Relaxed structures: Fm-3m BaO(100) on P31c Si3N4(10-10)

6 cells of BaO(100) on 2 of Si3N4(10-10), with [011] along [1-210]; the film is strained by −0.7% and −4.1% in the plane and +1.9% along its normal. The learned potential PET-MAD placed the film on the substrate, for up to three pairs of terminations. DFT then relaxed up to 6 Å on each side of the interface, with the rest of the substrate held and the rest of the film rigid, and the same atoms of each slab alone.

The interface (42 Ba, 96 N, 42 O and 72 Si atoms), relaxed in r2SCAN+rVV10:
252
Lattice="0 7.7442 0 -11.2272 0 0 0 0 51.84" pbc="T T F"
Si -5.657 0.753 6.639
Si -0.044 0.753 6.639
N -9.63 1.053 6.781
N -4.016 1.053 6.781
N -9.039 3.832 6.916
N -3.425 3.832 6.916
N -6.952 1.631 7.111
N -1.338 1.631 7.111
N -11.148 6.882 7.131
N -5.534 6.882 7.131
Si -8.588 2.337 7.263
Si -2.974 2.337 7.263
N -8.276 6.314 7.488
N -2.663 6.314 7.488
Si -9.547 7.311 7.742
Si -3.933 7.311 7.742
Si -8.569 4.718 8.231
Si -2.955 4.718 8.231
Si -6.773 6.425 8.25
Si -1.159 6.425 8.25
Si -6.821 1.581 8.93
Si -1.208 1.581 8.93
N -6.881 4.861 8.927
N -1.267 4.861 8.927
N -8.334 2.305 9.08
N -2.721 2.305 9.08
N -11.06 2.429 9.418
N -5.447 2.429 9.418
N -9.642 7.73 9.411
N -6.766 7.704 9.425
N -4.028 7.73 9.411
N -1.152 7.704 9.425
N -9.76 4.974 9.545
N -4.146 4.974 9.545
Si -9.627 1.611 9.942
Si -4.014 1.611 9.942
Si -5.645 4.106 9.856
Si -0.031 4.106 9.856
Si -9.611 6.413 10.495
Si -3.997 6.413 10.495
Si -6.785 7.4 11.097
Si -1.172 7.4 11.097
N -11.004 6.506 11.516
N -8.209 6.502 11.493
N -5.39 6.506 11.516
N -2.595 6.502 11.493
N -5.929 3.872 11.588
N -0.316 3.872 11.588
N -9.697 1.687 11.664
N -4.083 1.687 11.664
N -6.89 1.158 11.969
N -1.277 1.158 11.969
Si -5.615 2.301 12.239
Si -0.001 2.301 12.239
Si -5.615 5.221 12.623
Si -0.001 5.221 12.623
Si -8.422 1.349 12.789
Si -2.808 1.349 12.789
Si -8.422 6.173 13.173
Si -2.808 6.173 13.173
N -9.697 5.03 13.443
N -4.083 5.03 13.443
N -6.89 5.559 13.749
N -1.277 5.559 13.749
N -8.736 0 13.824
N -3.123 0 13.824
N -8.203 2.628 13.947
N -2.589 2.628 13.947
N -11.009 2.664 13.926
N -5.396 2.664 13.926
Si -9.587 3.558 14.36
Si -3.973 3.558 14.36
Si -6.78 2.557 14.938
Si -1.166 2.557 14.938
Si -8.422 0.222 15.51
Si -2.808 0.222 15.51
Si -6.78 5.501 15.481
Si -1.166 5.501 15.481
N -6.89 1.028 15.754
N -1.277 1.028 15.754
N -8.203 6.324 16.038
N -2.589 6.324 16.038
N -9.584 3.872 16.059
N -6.777 3.872 16.059
N -3.97 3.872 16.059
N -1.163 3.872 16.059
N -11.009 6.324 16.08
N -5.396 6.324 16.08
N -9.697 1.028 16.365
N -4.083 1.028 16.365
Si -5.615 0.222 16.609
Si -0.001 0.222 16.609
Si -9.587 5.501 16.638
Si -3.973 5.501 16.638
Si -9.587 2.557 17.181
Si -3.973 2.557 17.181
Si -6.78 3.558 17.759
Si -1.166 3.558 17.759
N -11.009 2.628 18.172
N -5.396 2.628 18.172
N -8.203 2.664 18.193
N -2.589 2.664 18.193
N -5.929 0 18.295
N -0.316 0 18.295
N -9.697 5.559 18.37
N -4.083 5.559 18.37
N -6.89 5.03 18.675
N -1.277 5.03 18.675
Si -5.615 6.173 18.946
Si -0.001 6.173 18.946
Si -5.615 1.349 19.33
Si -0.001 1.349 19.33
Si -8.422 5.221 19.496
Si -2.808 5.221 19.496
Si -8.422 2.301 19.88
Si -2.808 2.301 19.88
N -9.697 1.158 20.15
N -4.083 1.158 20.15
N -1.258 1.724 20.45
N -6.867 1.717 20.464
N -8.72 3.886 20.562
N -3.102 3.884 20.567
N -11.014 6.501 20.628
N -8.191 6.502 20.619
N -5.405 6.512 20.633
N -2.584 6.506 20.614
Si -9.588 7.399 21.03
Si -3.978 7.408 21.039
Si -1.188 6.42 21.63
Si -6.799 6.427 21.65
Si -6.793 1.63 22.195
Si -1.196 1.649 22.171
Si -8.434 4.119 22.278
Si -2.836 4.115 22.289
N -6.94 4.981 22.615
N -1.336 4.986 22.614
N -1.22 0.014 22.684
N -8.221 2.456 22.705
N -2.62 2.452 22.732
N -9.572 7.708 22.699
N -6.845 7.743 22.736
N -3.954 7.718 22.71
N -11.116 2.354 23.012
N -5.492 2.318 23.069
Si -9.58 1.589 23.21
N -9.655 4.885 23.249
N -4.064 4.896 23.224
Si -3.957 1.577 23.292
Si -5.722 4.711 23.887
Si -0.111 4.707 23.878
Si -9.581 6.482 23.917
Si -3.964 6.479 23.907
Si -6.813 7.364 24.43
Si -1.194 7.371 24.351
N -11.134 6.331 24.64
N -5.504 6.334 24.667
Si -0.12 2.26 24.803
N -9.718 1.607 24.929
Si -5.745 2.249 24.856
N -4.115 1.566 25.046
N -2.723 6.859 25.034
N -8.367 6.844 25.09
N -1.229 1.07 25.32
N -6.075 3.808 25.27
N -0.409 3.808 25.286
N -6.903 1.087 25.364
Si -8.579 0.712 25.844
Si -2.869 0.703 25.859
Ba -8.549 3.758 26.677
O -2.934 0.593 27.448
O -8.975 0.93 27.361
Ba -0.969 5.782 27.369
Ba -4.795 5.734 27.506
Ba -0.852 2.417 28.194
Ba -5.089 2.138 28.263
O -2.65 4.195 28.308
O -10.317 4.533 28.321
O -6.748 4.363 28.381
Ba -8.208 6.517 28.644
O -5.962 7.626 28.663
O -0.885 2.175 30.701
O -4.631 2.276 30.869
Ba -2.818 0.207 31.006
Ba -10.224 4.23 30.979
Ba -2.764 4.227 30.991
Ba -6.523 4.201 31.076
O -8.416 6.221 31.14
Ba -6.426 0.349 31.231
O -0.878 6.23 31.224
Ba -10.25 0.394 31.295
O -8.389 2.249 31.385
O -4.564 6.063 31.377
O -10.242 0.332 33.948
O -6.499 0.332 33.948
O -2.757 0.332 33.948
Ba -8.37 2.268 33.948
Ba -4.628 2.268 33.948
Ba -0.886 2.268 33.948
O -10.242 4.204 33.948
O -6.499 4.204 33.948
O -2.757 4.204 33.948
Ba -8.37 6.14 33.948
Ba -4.628 6.14 33.948
Ba -0.886 6.14 33.948
Ba -10.242 0.332 36.758
Ba -6.499 0.332 36.758
Ba -2.757 0.332 36.758
O -8.37 2.268 36.758
O -4.628 2.268 36.758
O -0.886 2.268 36.758
Ba -10.242 4.204 36.758
Ba -6.499 4.204 36.758
Ba -2.757 4.204 36.758
O -8.37 6.14 36.758
O -4.628 6.14 36.758
O -0.886 6.14 36.758
O -10.242 0.332 39.568
O -6.499 0.332 39.568
O -2.757 0.332 39.568
Ba -8.37 2.268 39.568
Ba -4.628 2.268 39.568
Ba -0.886 2.268 39.568
O -10.242 4.204 39.568
O -6.499 4.204 39.568
O -2.757 4.204 39.568
Ba -8.37 6.14 39.568
Ba -4.628 6.14 39.568
Ba -0.886 6.14 39.568
Ba -10.239 0.334 42.392
Ba -6.496 0.334 42.392
Ba -2.754 0.334 42.392
Ba -10.239 4.207 42.392
Ba -6.496 4.207 42.392
Ba -2.754 4.207 42.392
O -8.373 2.272 42.458
O -4.63 2.272 42.458
O -0.888 2.272 42.458
O -8.373 6.144 42.458
O -4.63 6.144 42.458
O -0.888 6.144 42.458
O -10.243 0.326 45.013
O -6.501 0.326 45.013
O -2.759 0.326 45.013
O -10.243 4.198 45.013
O -6.501 4.198 45.013
O -2.759 4.198 45.013
Ba -8.369 2.266 45.183
Ba -4.626 2.266 45.183
Ba -0.884 2.266 45.183
Ba -8.369 6.138 45.183
Ba -4.626 6.138 45.183
Ba -0.884 6.138 45.183

The strained slab of Fm-3m BaO(100) alone (42 Ba and 42 O atoms), relaxed in r2SCAN+rVV10:
84
Lattice="0 7.7442 0 -11.2272 0 0 0 0 30.24" pbc="T T F"
Ba -8.351 2.264 6.704
Ba -4.609 2.264 6.704
Ba -0.866 2.264 6.704
Ba -8.351 6.136 6.704
Ba -4.609 6.136 6.704
Ba -0.866 6.136 6.704
O -10.223 0.327 6.864
O -6.481 0.327 6.864
O -2.738 0.327 6.864
O -10.223 4.199 6.864
O -6.481 4.199 6.864
O -2.738 4.199 6.864
O -8.352 2.264 9.39
O -4.609 2.264 9.39
O -0.867 2.264 9.39
O -8.352 6.136 9.39
O -4.609 6.136 9.39
O -0.867 6.136 9.39
Ba -10.222 0.328 9.489
Ba -6.48 0.328 9.489
Ba -2.737 0.328 9.489
Ba -10.222 4.2 9.489
Ba -6.48 4.2 9.489
Ba -2.737 4.2 9.489
O -10.222 0.329 12.31
O -6.479 0.329 12.31
O -2.737 0.329 12.31
Ba -8.351 2.265 12.31
Ba -4.608 2.265 12.31
Ba -0.866 2.265 12.31
O -10.222 4.201 12.31
O -6.479 4.201 12.31
O -2.737 4.201 12.31
Ba -8.351 6.137 12.31
Ba -4.608 6.137 12.31
Ba -0.866 6.137 12.31
Ba -10.222 0.329 15.12
Ba -6.479 0.329 15.12
Ba -2.737 0.329 15.12
O -8.351 2.265 15.12
O -4.608 2.265 15.12
O -0.866 2.265 15.12
Ba -10.222 4.201 15.12
Ba -6.479 4.201 15.12
Ba -2.737 4.201 15.12
O -8.351 6.137 15.12
O -4.608 6.137 15.12
O -0.866 6.137 15.12
O -10.222 0.329 17.93
O -6.479 0.329 17.93
O -2.737 0.329 17.93
Ba -8.351 2.265 17.93
Ba -4.608 2.265 17.93
Ba -0.866 2.265 17.93
O -10.222 4.201 17.93
O -6.479 4.201 17.93
O -2.737 4.201 17.93
Ba -8.351 6.137 17.93
Ba -4.608 6.137 17.93
Ba -0.866 6.137 17.93
Ba -10.219 0.331 20.753
Ba -6.476 0.331 20.753
Ba -2.734 0.331 20.753
O -8.353 2.269 20.82
O -4.61 2.269 20.82
O -0.868 2.269 20.82
Ba -10.219 4.203 20.753
Ba -6.476 4.203 20.753
Ba -2.734 4.203 20.753
O -8.353 6.141 20.82
O -4.61 6.141 20.82
O -0.868 6.141 20.82
O -10.223 0.323 23.375
O -6.481 0.323 23.375
O -2.739 0.323 23.375
O -10.223 4.195 23.375
O -6.481 4.195 23.375
O -2.739 4.195 23.375
Ba -8.349 2.263 23.545
Ba -4.607 2.263 23.545
Ba -0.864 2.263 23.545
Ba -8.349 6.135 23.545
Ba -4.607 6.135 23.545
Ba -0.864 6.135 23.545
